Relaxed surfaces of Si2Te2SSe (C2)

Miller indices refer to the conventional cell with roughly a = 8.6 Å, b = 9.5 Å, c = 8.5 Å, beta = 89.9°. A slab's termination, or an adsorbate's site, needn't be the most stable one. Unless it was free, the lattice is the bulk crystal's, which may come from another functional.

A (001) slab (8 S, 8 Se, 16 Si and 16 Te atoms), relaxed in r2SCAN+rVV10:
48
Lattice="8.6148 0 0 0 9.4535 0 0 0 31.3703" pbc="T T F"
Te 6.695 5.701 7.247
Te 0.913 2.293 7.289
Si 8.275 4.174 8.19
S 4.531 8.303 8.729
Te 4.012 3.887 9.173
Te 8.517 8.382 9.226
Si 6.182 7.376 9.304
Si 1.788 2.858 9.64
S 0.237 4.284 10.18
Se 2.029 1.289 11.243
Si 8.592 0.242 11.348
Se 6.324 6.201 11.293
Si 4.335 5.122 11.367
Se 6.658 1.476 11.475
Se 2.456 6.421 11.491
Te 4.322 3.682 13.423
Si 6.554 2.547 13.505
Te 0.025 8.401 13.491
Si 2.284 7.33 13.564
S 8.411 3.655 13.762
S 4.134 8.43 13.834
Si 8.518 4.737 15.642
Si 4.242 0.01 15.728
Te 2.043 1.228 15.716
Te 6.417 1.264 15.668
Te 2.101 5.954 15.654
Te 6.343 5.991 15.702
S 0.011 3.703 17.536
S 4.349 8.382 17.608
Si 1.861 2.603 17.806
Te 4.12 3.674 17.879
Si 6.205 7.274 17.866
Te 8.438 8.408 17.948
Se 1.689 1.694 19.88
Se 6.102 6.202 19.896
Si 8.424 0.395 20.003
Si 4.167 4.969 20.022
Se 6.435 1.474 20.077
Se 2.116 6.016 20.128
S 3.907 9.011 21.191
Si 2.356 7.584 21.73
Si 6.577 2.649 22.067
Te 4.242 3.656 22.145
Te 0.133 8.614 22.197
S 8.228 3.576 22.641
Si 4.485 8.9 23.18
Te 6.065 0.974 24.123
Te 3.232 7.02 24.082

A (11-1) slab (6 S, 6 Se, 12 Si and 12 Te atoms), relaxed in r2SCAN+rVV10 with the first 12 atoms held:
36
Lattice="6.395 0 0 0.4829 10.7369 0 0 0 28.1653" pbc="T T F"
Te 2.324 3.037 12.212
Se 6.121 8.468 12.204
Si 3.209 5.342 12.693
Si 6.823 10.56 12.82
Te 5.554 4.833 13.385
S 2.486 10.379 13.498
Si 6.575 7.049 13.946
Si 2.857 1.527 14.148
Se 2.374 6.588 14.425
Te 5.253 1.042 14.733
S 2.161 2.557 15.926
Te 5.592 8.161 15.962
Te 2.679 6.575 7.132
Se 6.244 1.513 7.262
Si 3.344 9.146 7.268
Te 5.775 8.469 7.989
Si 0.591 10.474 8.75
S 2.622 3.164 8.768
Si 0.487 2.939 8.9
Si 3.32 5.214 9.088
Te 5.892 5.156 9.261
Se 2.664 9.928 9.432
Te 5.624 1.141 10.719
S 2.734 6.347 10.852
Se 5.529 4.512 16.995
Te 2.388 9.837 17.256
Si 6.35 6.516 17.668
Si 2.516 1.481 17.799
S 2.023 6.353 18.119
Te 4.823 1.13 18.744
Si 5.871 3.393 18.939
Si 2.579 8.176 19.2
Se 1.643 2.813 19.461
Te 5.122 7.391 19.78
Te 4.949 4.831 20.831
S 1.932 8.647 21.01

A (021) slab (6 S, 6 Se, 12 Si and 12 Te atoms), relaxed in r2SCAN+rVV10 with the first 15 atoms held:
36
Lattice="8.6148 0 0 4.1448 9.7741 0 0 0 26.4772" pbc="T T F"
Te 8.48 8.864 11.073
Si 8.533 1.465 11.267
S 3.946 9.073 11.27
Se 6.11 5.893 11.937
Se 10.794 6.03 12.013
Si 10.695 8.317 12.09
Si 4.145 5.392 13.006
S 8.651 2.616 13.102
Te 4.116 2.894 13.175
Si 1.902 2.325 14.179
Te 10.545 9.533 14.286
Te 6.197 9.592 14.318
Te 4.173 6.578 15.21
S 8.254 6.788 15.407
Si 8.371 8.954 15.405
S 4.287 1.259 7.3
Si 5.783 2.876 7.707
Se 10.556 7.939 7.867
Se 6.508 8.221 8.209
Si 3.125 0.448 8.825
S 4.546 4.505 8.766
Si 8.705 7.53 8.81
Te 8.435 5.061 8.967
Te 1.823 2.288 9.817
Si 6.216 4.672 10.041
Te 6.283 2.156 10.391
Se 6.539 3.725 15.775
Se 1.782 3.686 16.018
Si 6.396 5.971 16.204
Si 8.357 3.351 17.069
S 4.619 0.238 17.245
Si 10.774 9.299 17.484
Te 8.581 0.948 17.842
Te 11.333 7.184 18.359
Te 6.024 6.331 18.647
Te 8.381 4.823 19.083
